Relaxed structures: P6/mmm YB2(10-11) on Im-3m W(110)

4 cells of YB2(10-11) on 9 of W(110), with [1-10-1] along [3-3-1]; the film is strained by +2.3% and −1.9% in the plane and −0.1% along its normal. The learned potential PET-MAD placed the film on the substrate, for up to three pairs of terminations. DFT then relaxed up to 6 Å on each side of the interface, with the rest of the substrate held and the rest of the film rigid, and the same atoms of each slab alone.

The interface (48 B, 54 W and 24 Y atoms), relaxed in r2SCAN+rVV10:
126
Lattice="-6.3832 2.5792 0 -5.4713 -7.7376 0 0 0 38.4" pbc="T T F"
W -7.294 -6.445 6.671
W -4.559 -6.445 6.671
W -8.206 -3.866 6.671
W -5.47 -3.866 6.671
W -2.735 -3.866 6.671
W -6.382 -1.287 6.671
W -3.647 -1.287 6.671
W -0.911 -1.287 6.671
W -4.559 1.292 6.671
W -5.47 -7.736 8.822
W -9.118 -5.157 8.822
W -6.382 -5.157 8.822
W -3.646 -5.157 8.822
W -7.294 -2.578 8.822
W -4.558 -2.578 8.822
W -1.823 -2.578 8.822
W -5.47 0.001 8.822
W -2.734 0.001 8.822
W -7.295 -6.448 11.05
W -4.559 -6.448 11.05
W -8.207 -3.869 11.05
W -5.471 -3.869 11.05
W -2.736 -3.869 11.05
W -6.383 -1.29 11.05
W -3.647 -1.29 11.05
W -0.912 -1.29 11.05
W -4.559 1.29 11.05
W -5.472 -7.729 13.286
W -9.108 -5.153 13.28
W -6.377 -5.154 13.287
W -3.654 -5.154 13.294
W -7.297 -2.584 13.292
W -4.555 -2.587 13.298
W -8.204 -0.009 13.29
W -5.472 -0.002 13.277
W -2.74 0.005 13.281
W -7.291 -6.439 15.514
W -10.934 -3.871 15.507
W -8.212 -3.866 15.518
W -6.367 -1.332 15.525
W -3.642 -1.299 15.508
W -0.93 -1.281 15.498
W -4.572 1.307 15.492
W -5.464 -3.861 15.562
W -9.105 -1.285 15.561
W -5.511 -0.012 17.506
W -6.383 -5.202 17.639
W -9.947 -2.545 17.71
W -2.801 -0.009 17.699
W -8.145 0.076 17.665
W -9.195 -5.151 17.753
W -5.517 -7.709 17.91
W -7.209 -2.701 17.97
W -4.473 -2.582 18.049
B -8.965 -3.694 19.695
B -3.046 -1.267 19.674
B -5.989 -2.453 19.886
B -5.563 -7.561 20.058
Y -7.855 -6.169 20.217
Y -8.448 -1.057 20.248
Y -5.388 0.299 20.158
Y -5 -4.899 20.252
B -10.223 -4.854 20.479
B -7.288 -3.496 20.495
B -4.348 -2.289 20.493
B -1.356 -1.005 20.485
B -9.752 -5.951 22.076
B -6.819 -4.651 22.133
B -3.866 -3.372 22.114
B -7.265 0.482 22.088
Y -9.152 -3.297 22.426
Y -3.237 -0.719 22.412
Y -5.733 -7.169 22.49
Y -6.196 -1.994 22.454
B -5.568 0.646 22.82
B -8.078 -5.804 22.853
B -5.119 -4.507 22.871
B -8.541 -0.654 22.851
B -7.635 -6.854 24.376
B -4.663 -5.553 24.377
B -8.089 -1.694 24.374
B -5.111 -0.412 24.361
Y -9.969 -5.491 24.743
Y -7.005 -4.202 24.743
Y -4.042 -2.912 24.743
Y -7.461 0.957 24.743
B -5.925 -6.72 25.117
B -9.344 -2.852 25.117
B -6.38 -1.562 25.117
B -3.417 -0.272 25.117
B -8.883 -3.923 26.662
B -5.919 -2.634 26.662
B -2.956 -1.344 26.662
B -6.375 2.525 26.662
Y -7.802 -6.442 27.036
Y -4.839 -5.152 27.036
Y -8.258 -1.284 27.036
Y -5.295 0.006 27.036
B -10.137 -5.095 27.398
B -7.174 -3.806 27.398
B -4.21 -2.516 27.398
B -1.247 -1.226 27.398
B -6.718 -4.871 28.995
B -3.754 -3.581 28.995
B -7.174 0.288 28.995
B -4.21 1.577 28.995
Y -5.629 -7.407 29.278
Y -9.049 -3.539 29.278
Y -6.085 -2.249 29.278
Y -3.122 -0.959 29.278
B -7.991 -5.998 29.695
B -5.027 -4.709 29.695
B -8.447 -0.84 29.695
B -5.483 0.45 29.695
B -4.515 -5.901 31.296
B -7.935 -2.032 31.296
B -4.971 -0.743 31.296
B -2.007 0.547 31.296
B -5.784 -7.037 31.723
Y -9.816 -5.84 31.747
Y -6.852 -4.551 31.747
Y -3.889 -3.261 31.747
B -9.203 -3.168 31.723
B -6.24 -1.878 31.723
B -3.276 -0.589 31.723
Y -7.308 0.608 31.747

The strained slab of P6/mmm YB2(10-11) alone (48 B and 24 Y atoms), relaxed in r2SCAN+rVV10:
72
Lattice="-6.3832 2.5792 0 -5.4713 -7.7376 0 0 0 25.6" pbc="T T F"
B -5.79 -7.017 6.761
B -9.21 -3.148 6.761
B -6.246 -1.858 6.761
B -3.283 -0.569 6.761
B -10.574 -4.059 6.914
B -7.611 -2.769 6.914
B -4.647 -1.48 6.914
B -1.684 -0.19 6.914
Y -8.17 -5.578 7.205
Y -5.206 -4.288 7.205
Y -2.243 -2.998 7.205
Y -5.662 0.87 7.205
B -6.755 -4.761 9.29
B -3.792 -3.471 9.29
B -7.211 0.398 9.29
B -4.247 1.687 9.29
Y -5.731 -7.122 9.41
Y -9.151 -3.253 9.41
Y -6.187 -1.963 9.41
Y -3.224 -0.674 9.41
B -8.041 -5.845 9.938
B -5.078 -4.556 9.938
B -8.497 -0.687 9.938
B -5.534 0.603 9.938
B -4.628 -5.598 11.431
B -8.047 -1.729 11.431
B -5.084 -0.439 11.431
B -2.12 0.851 11.431
Y -9.944 -5.506 11.796
Y -6.981 -4.216 11.796
Y -4.017 -2.927 11.796
Y -7.437 0.942 11.796
B -5.9 -6.735 12.17
B -9.319 -2.866 12.17
B -6.356 -1.577 12.17
B -3.392 -0.287 12.17
B -8.858 -3.938 13.714
B -5.895 -2.648 13.714
B -2.931 -1.359 13.714
B -6.351 2.51 13.714
Y -7.777 -6.457 14.089
Y -4.814 -5.167 14.089
Y -8.233 -1.298 14.089
Y -5.27 -0.009 14.089
B -10.113 -5.11 14.451
B -7.149 -3.82 14.451
B -4.186 -2.531 14.451
B -1.222 -1.241 14.451
B -6.693 -4.885 16.047
B -3.729 -3.596 16.047
B -7.149 0.273 16.047
B -4.185 1.563 16.047
Y -5.604 -7.422 16.33
Y -9.024 -3.553 16.33
Y -6.061 -2.264 16.33
Y -3.097 -0.974 16.33
B -7.966 -6.013 16.747
B -5.003 -4.723 16.747
B -8.422 -0.854 16.747
B -5.459 0.435 16.747
B -4.49 -5.916 18.348
B -7.91 -2.047 18.348
B -4.946 -0.757 18.348
B -1.983 0.532 18.348
B -5.759 -7.051 18.776
Y -9.791 -5.855 18.8
Y -6.827 -4.565 18.8
Y -3.864 -3.276 18.8
B -9.179 -3.183 18.776
B -6.215 -1.893 18.776
B -3.251 -0.603 18.776
Y -7.283 0.593 18.8
